Relaxed surfaces of Zr (Im-3m)

Miller indices refer to the conventional cell with roughly a = 3.6 Å. A slab's termination, or an adsorbate's site, needn't be the most stable one. Unless it was free, the lattice is the bulk crystal's, which may come from another functional.

A (100) slab (Zr5), relaxed in RPBE:
5
Lattice="3.6037 0 0 0 3.6037 0 0 0 22.2075" pbc="T T F"
Zr 0 0 7.621
Zr 1.802 1.802 9.333
Zr 0 0 11.104
Zr 1.802 1.802 12.874
Zr 0 0 14.586

A (100) slab with H added as an adsorbate (HZr20), relaxed in RPBE with the first 12 atoms held:
21
Lattice="7.2075 0 0 0 7.2075 0 0 0 22.2075" pbc="T T F"
Zr 0 0 6.371
Zr 3.604 0 6.371
Zr 0 3.604 6.371
Zr 3.604 3.604 6.371
Zr 1.802 1.802 8.083
Zr 5.406 1.802 8.083
Zr 1.802 5.406 8.083
Zr 5.406 5.406 8.083
Zr 0 0 9.854
Zr 3.604 0 9.854
Zr 0 3.604 9.854
Zr 3.604 3.604 9.854
Zr 5.481 5.406 11.509
Zr 5.322 1.802 11.613
Zr 1.728 5.406 11.705
Zr 1.831 1.802 11.776
Zr 3.705 3.722 13.33
Zr 3.705 7.089 13.33
Zr 7.115 0.016 13.381
Zr 7.115 3.587 13.381
H 1.089 1.802 13.752

A (100) slab with H added as an adsorbate (HZr20), relaxed in RPBE with the first 12 atoms held:
21
Lattice="7.2075 0 0 0 7.2075 0 0 0 22.2075" pbc="T T F"
Zr 0 0 6.371
Zr 3.604 0 6.371
Zr 0 3.604 6.371
Zr 3.604 3.604 6.371
Zr 1.802 1.802 8.083
Zr 5.406 1.802 8.083
Zr 1.802 5.406 8.083
Zr 5.406 5.406 8.083
Zr 0 0 9.854
Zr 3.604 0 9.854
Zr 0 3.604 9.854
Zr 3.604 3.604 9.854
Zr 5.447 5.447 11.562
Zr 1.823 1.823 11.719
Zr 5.364 1.756 11.659
Zr 1.756 5.364 11.659
Zr 3.708 3.708 13.329
Zr 7.148 3.584 13.364
Zr 3.584 7.148 13.364
Zr 7.194 7.194 13.388
H 1.511 1.511 13.785

A (100) slab with H added as an adsorbate (HZr20), relaxed in RPBE with the first 12 atoms held:
21
Lattice="7.2075 0 0 0 7.2075 0 0 0 22.2075" pbc="T T F"
Zr 0 0 6.371
Zr 3.604 0 6.371
Zr 0 3.604 6.371
Zr 3.604 3.604 6.371
Zr 1.802 1.802 8.083
Zr 5.406 1.802 8.083
Zr 1.802 5.406 8.083
Zr 5.406 5.406 8.083
Zr 0 0 9.854
Zr 3.604 0 9.854
Zr 0 3.604 9.854
Zr 3.604 3.604 9.854
Zr 5.406 5.406 11.605
Zr 1.802 1.802 11.676
Zr 5.406 1.802 11.67
Zr 1.802 5.406 11.67
Zr 3.612 3.612 13.377
Zr 7.199 3.612 13.377
Zr 3.612 7.199 13.377
Zr 7.199 7.199 13.377
H 1.802 1.802 13.802

A (100) slab (Zr9), relaxed in r2SCAN:
9
Lattice="3.5788 0 0 0 3.5788 0 0 0 29.3152" pbc="T T F"
Zr 0 0 7.608
Zr 1.789 1.789 9.299
Zr 0 0 11.067
Zr 1.789 1.789 12.832
Zr 0 0 14.658
Zr 1.789 1.789 16.483
Zr 0 0 18.249
Zr 1.789 1.789 20.016
Zr 0 0 21.708

A (110) slab (Zr6), relaxed in r2SCAN with the first 2 atoms held:
6
Lattice="3.0993 0 0 -1.0331 2.9221 0 0 0 27.653" pbc="T T F"
Zr 0 0 12.561
Zr 1.033 1.461 15.092
Zr 0 0 7.583
Zr 1.033 1.461 9.933
Zr 0 0 17.72
Zr 1.033 1.461 20.07

A (310) slab (Zr14), relaxed in r2SCAN with the first 6 atoms held:
14
Lattice="3.5788 0 0 -1.7894 5.6586 0 0 0 29.7123" pbc="T T F"
Zr 0 2.263 12.027
Zr 1.789 0 13.159
Zr 1.789 3.395 14.29
Zr 0 1.132 15.422
Zr 0 4.527 16.554
Zr 1.789 2.263 17.685
Zr 1.789 5.522 7.822
Zr 0 3.154 8.594
Zr 1.789 0.962 9.917
Zr 1.789 4.354 10.766
Zr 0 0.173 18.946
Zr 0 3.565 19.795
Zr 1.789 1.373 21.118
Zr 1.789 4.663 21.891

A (211) slab (Zr22), relaxed in r2SCAN with the first 12 atoms held:
22
Lattice="3.0993 0 0 0 10.1224 0 0 0 31.0714" pbc="T T F"
Zr 0 2.531 11.883
Zr 0 7.592 11.883
Zr 1.033 0 13.344
Zr 1.033 5.061 13.344
Zr 2.066 2.531 14.805
Zr 2.066 7.592 14.805
Zr 0 0 16.266
Zr 0 5.061 16.266
Zr 1.033 2.531 17.727
Zr 1.033 7.592 17.727
Zr 2.066 0 19.188
Zr 2.066 5.061 19.188
Zr 0.602 10.115 7.938
Zr 1.518 2.538 9.161
Zr 1.533 7.588 9.159
Zr 2.368 0.003 10.472
Zr 2.576 5.06 10.668
Zr 2.589 7.593 20.403
Zr 2.798 2.527 20.6
Zr 0.534 5.065 21.913
Zr 0.548 10.115 21.91
Zr 1.465 2.538 23.134

A (321) slab (Zr16), relaxed in r2SCAN with the first 6 atoms held:
16
Lattice="3.0993 0 0 -1.0331 7.7311 0 0 0 29.3471" pbc="T T F"
Zr 0 1.657 12.282
Zr 0 6.627 13.239
Zr 1.033 3.866 14.195
Zr 2.066 1.104 15.152
Zr 2.066 6.074 16.108
Zr 0 3.313 17.065
Zr -0.127 7.315 7.802
Zr 1.285 4.789 8.365
Zr 1.458 1.965 9.584
Zr 1.565 7.055 10.448
Zr -0.217 4.355 11.093
Zr 0.217 0.614 18.254
Zr 0.501 5.646 18.899
Zr 1.642 3.005 19.763
Zr 1.815 0.181 20.982
Zr 2.193 5.386 21.545

A (111) slab (Zr15), relaxed in r2SCAN with the first 5 atoms held:
15
Lattice="5.0612 0 0 2.5306 4.3831 0 0 0 29.4635" pbc="T T F"
Zr 5.061 2.922 12.666
Zr 0 0 13.699
Zr 2.531 1.461 14.732
Zr 5.061 2.922 15.765
Zr 0 0 16.798
Zr 0 0 7.644
Zr 2.531 1.461 8.946
Zr 5.061 2.922 9.135
Zr 0 0 10.585
Zr 2.531 1.461 11.949
Zr 2.531 1.461 17.514
Zr 5.061 2.922 18.879
Zr 0 0 20.328
Zr 2.531 1.461 20.517
Zr 5.061 2.922 21.82

A (411) slab (Zr19), relaxed in r2SCAN with the first 9 atoms held:
19
Lattice="5.0612 0 0 -2.5306 5.3682 0 0 0 30.1836" pbc="T T F"
Zr 2.531 1.193 11.718
Zr 0 3.579 12.561
Zr 0 0.596 13.405
Zr 2.531 2.982 14.248
Zr 2.531 0 15.092
Zr 0 2.386 15.935
Zr 2.531 4.772 16.779
Zr 2.531 1.789 17.622
Zr 0 4.175 18.466
Zr 0 0.122 7.796
Zr 2.531 2.325 8.436
Zr 0 4.552 8.918
Zr 0 1.818 10.25
Zr 2.531 4.147 10.709
Zr 0 1.221 19.475
Zr 2.531 3.55 19.934
Zr 2.531 0.816 21.266
Zr 0 3.043 21.748
Zr 2.531 5.246 22.387
